Relaxed surfaces of BaSrCaMgSi2O8 (P3m1)

Miller indices refer to the conventional cell with roughly a = 5.5 Å, c = 7.0 Å. A slab's termination, or an adsorbate's site, needn't be the most stable one. Unless it was free, the lattice is the bulk crystal's, which may come from another functional.

A (11-20) slab (4 Ba, 4 Ca, 4 Mg, 32 O, 8 Si and 4 Sr atoms), relaxed in r2SCAN with the first 24 atoms held:
56
Lattice="6.9088 0 0 0 9.4617 0 0 0 26.5939" pbc="T T F"
O 0.033 1.577 11.931
Sr 2.378 1.577 11.931
Si 5.347 1.577 11.931
O 4.687 3.078 11.931
Ba 0.001 4.731 11.931
Mg 3.461 4.731 11.931
O 2.234 6.389 11.931
Si 1.565 7.885 11.931
Ca 4.593 7.885 11.931
O 6.858 7.885 11.931
O 4.687 0.826 13.231
O 2.234 8.632 13.226
O 2.234 3.902 13.368
O 4.687 5.557 13.363
Ba 0.001 0 14.663
Mg 3.461 0 14.663
O 2.234 1.659 14.663
Si 1.565 3.154 14.663
Ca 4.593 3.154 14.663
O 6.858 3.154 14.663
O 0.033 6.308 14.663
Sr 2.378 6.308 14.663
Si 5.347 6.308 14.663
O 4.687 7.809 14.663
O 4.79 5.626 7.885
O 2.511 3.846 7.983
Ca 4.766 3.646 8.699
O 0.045 2.917 8.983
Sr 2.369 6.05 8.967
O 4.578 8.003 9.027
Si 1.674 3.027 9.085
Si 5.372 6.549 9.056
O 0.059 6.803 9.092
O 2.287 1.49 9.173
Mg 3.459 0.016 9.447
Ba 0.007 0.055 9.379
O 2.129 3.805 10.503
O 4.777 5.797 10.451
O 2.19 8.64 10.624
O 4.739 0.737 10.671
O 4.739 5.468 15.923
O 2.19 3.909 15.97
O 4.777 1.066 16.143
O 2.129 8.536 16.091
Mg 3.459 4.746 17.147
Ba 0.007 4.786 17.215
O 2.287 6.221 17.421
Si 5.372 1.818 17.538
O 0.059 2.072 17.502
Si 1.674 7.757 17.509
Sr 2.369 1.319 17.627
O 4.578 3.272 17.567
O 0.045 7.648 17.611
Ca 4.766 8.376 17.895
O 2.511 8.577 18.611
O 4.79 0.895 18.709

A (0001) slab (4 Ba, 4 Ca, 4 Mg, 32 O, 8 Si and 4 Sr atoms), relaxed in r2SCAN with the first 26 atoms held:
56
Lattice="5.4627 0 0 0 9.4617 0 0 0 29.7014" pbc="T T F"
Ca 2.731 1.577 12.545
Ca 0 6.308 12.545
O 0 1.653 12.639
O 1.3 3.904 12.639
O 4.163 3.904 12.639
O 2.731 6.384 12.639
O 1.431 8.635 12.639
O 4.031 8.635 12.639
Si 0 3.154 13.298
Si 2.731 7.885 13.298
O 2.731 1.577 14.809
O 0 6.308 14.809
Ba 0 0 14.861
O 0 3.154 14.893
Ba 2.731 4.731 14.861
O 2.731 7.885 14.893
Si 2.731 1.577 16.425
Si 0 6.308 16.425
O 1.436 0.829 17.094
O 4.026 0.829 17.094
O 2.731 3.072 17.094
O 1.295 5.56 17.094
O 4.168 5.56 17.094
O 0 7.803 17.094
Sr 0 3.154 17.238
Sr 2.731 7.885 17.238
O 2.731 0.987 7.991
O 0 6.832 8.042
Ba 0 9.338 8.013
Si 2.731 1.441 9.534
Si 0 6.371 9.57
O 2.731 2.976 10.105
O 1.403 0.779 10.235
O 4.06 0.779 10.235
O 1.276 5.553 10.188
O 4.187 5.553 10.188
Sr 0 3.235 10.317
O 0 7.787 10.41
Sr 2.731 7.766 10.369
Mg 2.731 4.693 11.295
Mg 0 0.001 11.469
Mg 2.731 4.723 18.307
Mg 0 0.035 18.483
Ca 0 6.328 19.223
Ca 2.731 1.298 19.308
O 2.731 6.419 19.364
O 1.299 4.054 19.549
O 4.164 4.054 19.549
O 0 1.799 19.597
O 1.473 8.681 19.58
O 3.989 8.681 19.58
Si 0 3.313 20.245
Si 2.731 7.826 20.222
O 2.731 7.377 21.743
O 0 3.666 21.804
Ba 2.731 4.852 21.765

A (10-10) slab (6 Ba, 6 Ca, 6 Mg, 48 O, 12 Si and 6 Sr atoms), relaxed in r2SCAN with the first 32 atoms held:
84
Lattice="6.9088 0 0 0 10.9254 0 0 0 29.9925" pbc="T T F"
Ba 0.001 2.731 12.631
Mg 3.461 2.731 12.631
Ba 0.001 8.194 12.631
Mg 3.461 8.194 12.631
O 4.687 1.3 13.457
O 4.687 4.163 13.457
O 4.687 6.763 13.457
O 4.687 9.625 13.457
O 0.033 0 14.208
Sr 2.378 0 14.208
Si 5.347 0 14.208
O 0.033 5.463 14.208
Sr 2.378 5.463 14.208
Si 5.347 5.463 14.208
O 2.234 2.731 14.289
O 2.234 8.194 14.289
O 4.687 0 15.709
O 4.687 5.463 15.709
Si 1.565 2.731 15.785
Ca 4.593 2.731 15.785
O 6.858 2.731 15.785
Si 1.565 8.194 15.785
Ca 4.593 8.194 15.785
O 6.858 8.194 15.785
O 2.234 1.436 16.532
O 2.234 4.026 16.532
O 2.234 6.899 16.532
O 2.234 9.489 16.532
Ba 0.001 0 17.362
Mg 3.461 0 17.362
Ba 0.001 5.463 17.362
Mg 3.461 5.463 17.362
Ba 6.473 0.056 8.222
O 4.397 7.407 8.268
Mg 3.728 5.694 8.376
O 4.502 1.609 8.771
O 4.7 4.248 8.945
O 6.904 2.592 9.243
O 6.833 8.389 9.159
O 4.574 9.735 9.342
Si 5.331 2.832 9.446
O 2.147 5.584 9.427
Si 5.247 8.249 9.406
O 1.821 0.056 9.456
Sr 2.342 2.683 9.498
Sr 2.296 8.407 9.504
O 4.777 7.67 10.878
Si 1.463 0.046 11.036
Ca 4.502 0.254 11.047
O 4.819 2.757 11.027
Si 1.595 5.489 10.98
O 0.017 5.315 11.186
O 6.775 0.072 11.258
Ca 4.723 5.353 11.257
O 2.257 1.331 11.716
O 2.389 4.209 11.669
O 2.234 9.682 11.736
O 2.173 6.815 11.759
O 4.637 3.923 18.066
O 4.69 9.449 18.204
O 4.714 6.854 18.272
O 4.624 1.34 18.549
O 0.133 8.212 18.742
O 6.885 2.733 18.829
Sr 2.276 2.711 18.879
Si 5.463 8.178 18.925
O 2.103 0.032 18.992
Si 5.313 2.77 19.034
O 2.211 5.337 19.038
Sr 2.467 8.144 18.994
Ca 4.576 5.649 20.362
Ca 4.592 10.642 20.391
O 4.722 3.154 20.535
O 5.015 8.22 20.486
Si 1.56 5.396 20.574
O 6.872 5.732 20.577
Si 1.653 10.855 20.58
O 0.041 10.784 20.805
O 2.357 9.482 21.088
O 2.413 6.62 21.225
O 2.6 1.083 21.283
O 1.977 4.012 21.297
Mg 3.255 2.755 21.679
Ba 0.375 8.136 21.805

A (10-11) slab (6 Ba, 6 Ca, 6 Mg, 48 O, 12 Si and 6 Sr atoms), relaxed in r2SCAN with the first 30 atoms held:
84
Lattice="8.8076 0 0 -3.3881 10.3868 0 0 0 27.5102" pbc="T T F"
Mg -0.673 2.653 11.803
Mg -2.367 7.847 11.803
O 3.685 1.202 12.421
O 1.991 6.395 12.421
O 6.281 2.049 12.478
Sr 5.591 4.697 12.492
O 4.587 7.242 12.478
Sr 3.897 9.89 12.492
O 0.289 1.462 13.178
O -0.599 4.183 13.178
O -1.405 6.655 13.178
O -2.293 9.377 13.178
Si 4.953 1.616 13.334
Si 3.259 6.809 13.334
Ba 2.032 3.536 13.752
Ba 0.338 8.729 13.752
Si 0.806 0.263 14.17
Si -0.888 5.456 14.17
O 5.477 0.425 14.329
O 4.674 2.887 14.329
O 3.783 5.618 14.329
O 2.98 8.08 14.329
Ca 7.329 2.391 15.045
O 6.596 5.025 15.036
Ca 5.634 7.584 15.045
O 4.902 10.218 15.036
O 2.057 0.671 15.071
O 0.363 5.864 15.071
Mg 4.746 4.421 15.707
Mg 3.052 9.615 15.707
O 0.717 0.447 8.213
Mg 2.492 0.926 8.333
O -1.155 5.391 8.289
O 4.013 9.198 8.498
Sr -1.422 7.875 8.633
Sr 0.09 3.217 8.694
O 5.113 4.59 8.964
O 2.788 2.592 9.071
O 0.155 10.135 9.301
Si 5.001 10.18 9.257
Si 6.551 5.054 9.43
O 0.921 7.602 9.393
O 1.698 4.891 9.686
Ba 3.493 6.896 9.684
Ba 5.281 1.902 9.983
O 7.836 1.114 10.098
Si 2.441 3.61 10.333
Si 0.783 8.949 10.279
O 7.266 3.927 10.438
O 6.493 6.415 10.386
O -2.993 9.289 10.407
O 1.211 2.803 11.084
Ca 0.219 5.997 11.062
O 2.069 9.427 11.09
O 3.653 3.881 11.346
O -0.481 8.562 11.259
Ca 1.836 0.495 11.375
O -1.353 8.166 16.154
Sr 3.961 1.292 16.286
O 2.902 3.773 16.339
O 0.34 2.834 16.36
Sr 2.143 6.488 16.404
O 1.178 9.138 16.438
O 6.468 1.063 16.828
O 4.717 6.01 17.026
Si 1.568 3.379 17.246
O 3.952 8.534 17.217
Si -0.224 8.627 17.2
Ba 0.252 0.299 17.637
O 5.395 3.252 17.782
Ba -1.225 5.467 17.833
O 1.328 4.735 18.084
Si 4.635 7.288 18.102
O 0.414 7.471 18.145
O -0.635 9.908 18.133
Si 6.225 1.886 18.262
O 2.245 2.299 18.324
Ca 3.618 4.584 18.632
O 6.043 7.582 18.739
Ca 2.146 8.827 18.749
O 7.601 2.078 19.012
O 5.144 0.89 19.088
O 3.393 6.862 19.081
Mg 3.272 0.978 19.166
